Relaxed structures: ZrO

The amount of Sc in ZrO was varied, by putting it in place of one Zr atom (6-fold site) in cells of 36, 18 and 12 atoms. In each cell the atoms and the lattice relaxed.

ZrO (P-62m), relaxed in optB88-vdW (VASP):
{"group": "P-62m", "cell": {"a": 5.307, "c": 3.197}, "sites": [["O", "3f", 0, 0.4055, 0], ["Zr", "1a", 0, 0, 0], ["Zr", "2d", "1/3", "2/3", 0.5]]}

ZrO (P-62m), relaxed in r2SCAN+rVV10 (VASP):
{"group": "P-62m", "cell": {"a": 5.274, "c": 3.188}, "sites": [["O", "3f", 0, 0.4064, 0], ["Zr", "1a", 0, 0, 0], ["Zr", "2d", "1/3", "2/3", 0.5]]}

Sc substituting for Zr (6-fold site) in ZrO (P-62m), 5.56% Sc, relaxed in r2SCAN (our DFT code):
{"group": "R3", "cell": {"a": 9.183, "c": 18.952}, "sites": [["O", "9b", 0.1979, 0.4682, 0.1658], ["O", "9b", 0.198, 0.4683, 0.0009], ["O", "9b", 0.1981, 0.0636, 0.6662], ["O", "9b", 0.1983, 0.0638, 0.1672], ["O", "9b", 0.1983, 0.0638, 0.8333], ["O", "9b", 0.1986, 0.064, 0.9998], ["Sc", "3a", 0, 0, 0.4167], ["Zr", "3a", 0, 0, 0.0836], ["Zr", "3a", 0, 0, 0.2516], ["Zr", "3a", 0, 0, 0.5818], ["Zr", "3a", 0, 0, 0.7497], ["Zr", "3a", 0, 0, 0.9166], ["Zr", "9b", 0.0002, 0.3335, "11/12"], ["Zr", "9b", 0.0003, 0.3335, "1/12"], ["Zr", "9b", 0.0003, 0.6677, 0.3336], ["Zr", "9b", 0.0007, 0.6668, 0.1664]]}

Sc substituting for Zr (6-fold site) in ZrO (P-62m), 5.56% Sc, relaxed in PBEsol (our DFT code):
{"group": "R3", "cell": {"a": 9.124, "c": 18.778}, "sites": [["O", "9b", 0.1977, 0.4685, 0.4992], ["O", "9b", 0.1978, 0.4685, 0.3342], ["O", "9b", 0.198, 0.0633, 0.9996], ["O", "9b", 0.198, 0.0634, 0.5005], ["O", "9b", 0.1983, 0.0636, 0.1666], ["O", "9b", 0.1983, 0.0636, 0.3332], ["Sc", "3a", 0, 0, 0.7501], ["Zr", "3a", 0, 0, 0.083], ["Zr", "3a", 0, 0, 0.2499], ["Zr", "3a", 0, 0, 0.4169], ["Zr", "3a", 0, 0, 0.5849], ["Zr", "3a", 0, 0, 0.9153], ["Zr", "9b", 0.0002, 0.6676, 0.6669], ["Zr", "9b", 0.0002, 0.3335, 0.25], ["Zr", "9b", 0.0004, 0.3335, "5/12"], ["Zr", "9b", 0.0009, 0.6671, 0.4998]]}

Sc substituting for Zr (6-fold site) in ZrO (P-62m), 5.56% Sc, relaxed in HSE06 (our DFT code):
{"group": "R3", "cell": {"a": 9.147, "c": 18.85}, "sites": [["O", "9b", 0.198, 0.4681, 0.4993], ["O", "9b", 0.1981, 0.4682, 0.3341], ["O", "9b", 0.1983, 0.0638, 0.9996], ["O", "9b", 0.1983, 0.0638, 0.5005], ["O", "9b", 0.1984, 0.0639, 0.1666], ["O", "9b", 0.1985, 0.0639, 0.3331], ["Sc", "3a", 0, 0, 0.7501], ["Zr", "3a", 0, 0, 0.083], ["Zr", "3a", 0, 0, 0.2498], ["Zr", "3a", 0, 0, 0.4169], ["Zr", "3a", 0, 0, 0.5848], ["Zr", "3a", 0, 0, 0.9153], ["Zr", "9b", 0.0001, 0.6674, 0.667], ["Zr", "9b", 0.0002, 0.3335, 0.25], ["Zr", "9b", 0.0003, 0.3336, 0.4167], ["Zr", "9b", 0.0006, 0.6669, 0.4997]]}

Sc substituting for Zr (6-fold site) in ZrO (P-62m), 11.1% Sc, relaxed in r2SCAN (our DFT code):
{"group": "R3", "cell": {"a": 9.194, "c": 9.417}, "sites": [["O", "9b", 0.0636, 0.1983, 0.0022], ["O", "9b", 0.0637, 0.1985, 0.3309], ["O", "9b", 0.0643, 0.1983, 0.667], ["Sc", "3a", 0, 0, 0.1665], ["Zr", "3a", 0, 0, 0.4976], ["Zr", "3a", 0, 0, 0.8359], ["Zr", "9b", 0.0001, 0.6662, 0.6667], ["Zr", "9b", 0.0003, 0.3328, 0.5]]}

Sc substituting for Zr (6-fold site) in ZrO (P-62m), 11.1% Sc, relaxed in PBEsol (our DFT code):
{"group": "R3", "cell": {"a": 9.138, "c": 9.325}, "sites": [["O", "9b", 0.0634, 0.1983, 0.331], ["O", "9b", 0.0635, 0.1982, 0.002], ["O", "9b", 0.064, 0.1981, 0.667], ["Sc", "3a", 0, 0, 0.1664], ["Zr", "3a", 0, 0, 0.4976], ["Zr", "3a", 0, 0, 0.8359], ["Zr", "9b", 0.0001, 0.333, 0.5], ["Zr", "9b", 0.0005, 0.6671, 0]]}

Sc substituting for Zr (6-fold site) in ZrO (P-62m), 11.1% Sc, relaxed in HSE06 (our DFT code):
{"group": "R3", "cell": {"a": 9.158, "c": 9.37}, "sites": [["O", "9b", 0.0638, 0.1986, 0.3311], ["O", "9b", 0.0638, 0.1984, 0.002], ["O", "9b", 0.0644, 0.1985, 0.667], ["Sc", "3a", 0, 0, 0.1665], ["Zr", "3a", 0, 0, 0.4977], ["Zr", "3a", 0, 0, 0.8357], ["Zr", "9b", 0.0001, 0.6662, 0.6667], ["Zr", "9b", 0.0003, 0.3328, 0.5]]}

Sc substituting for Zr (6-fold site) in ZrO (P-62m), 16.7% Sc, relaxed in r2SCAN (our DFT code):
{"group": "P-6", "cell": {"a": 5.311, "c": 6.249}, "sites": [["O", "6l", 0.0702, 0.3327, 0.2483], ["Sc", "1a", 0, 0, 0], ["Zr", "1b", 0, 0, 0.5], ["Zr", "1c", "1/3", "2/3", 0], ["Zr", "1d", "1/3", "2/3", 0.5], ["Zr", "2i", "2/3", "1/3", 0.248]]}

Sc substituting for Zr (6-fold site) in ZrO (P-62m), 16.7% Sc, relaxed in PBEsol (our DFT code):
{"group": "P-6", "cell": {"a": 5.277, "c": 6.191}, "sites": [["O", "6l", 0.0703, 0.3326, 0.2484], ["Sc", "1a", 0, 0, 0], ["Zr", "1b", 0, 0, 0.5], ["Zr", "1c", "1/3", "2/3", 0], ["Zr", "1d", "1/3", "2/3", 0.5], ["Zr", "2i", "2/3", "1/3", 0.2484]]}

Sc substituting for Zr (6-fold site) in ZrO (P-62m), 16.7% Sc, relaxed in optB88-vdW (VASP):
{"group": "P-6", "cell": {"a": 5.333, "c": 6.258}, "sites": [["O", "6l", 0.0696, 0.3327, 0.2484], ["Sc", "1a", 0, 0, 0], ["Zr", "1b", 0, 0, 0.5], ["Zr", "1c", "1/3", "2/3", 0], ["Zr", "1d", "1/3", "2/3", 0.5], ["Zr", "2i", "2/3", "1/3", 0.2482]]}

Sc substituting for Zr (6-fold site) in ZrO (P-62m), 16.7% Sc, relaxed in r2SCAN+rVV10 (VASP):
{"group": "P-6", "cell": {"a": 5.302, "c": 6.245}, "sites": [["O", "6l", 0.0708, 0.3329, 0.2487], ["Sc", "1a", 0, 0, 0], ["Zr", "1b", 0, 0, 0.5], ["Zr", "1c", "1/3", "2/3", 0], ["Zr", "1d", "1/3", "2/3", 0.5], ["Zr", "2i", "2/3", "1/3", 0.2481]]}

Sc substituting for Zr (6-fold site) in ZrO (P-62m), 16.7% Sc, relaxed in HSE06 (our DFT code):
{"group": "P-6", "cell": {"a": 5.291, "c": 6.22}, "sites": [["O", "6l", 0.0699, 0.3328, 0.2488], ["Sc", "1a", 0, 0, 0], ["Zr", "1b", 0, 0, 0.5], ["Zr", "1c", "1/3", "2/3", 0], ["Zr", "1d", "1/3", "2/3", 0.5], ["Zr", "2i", "2/3", "1/3", 0.2479]]}
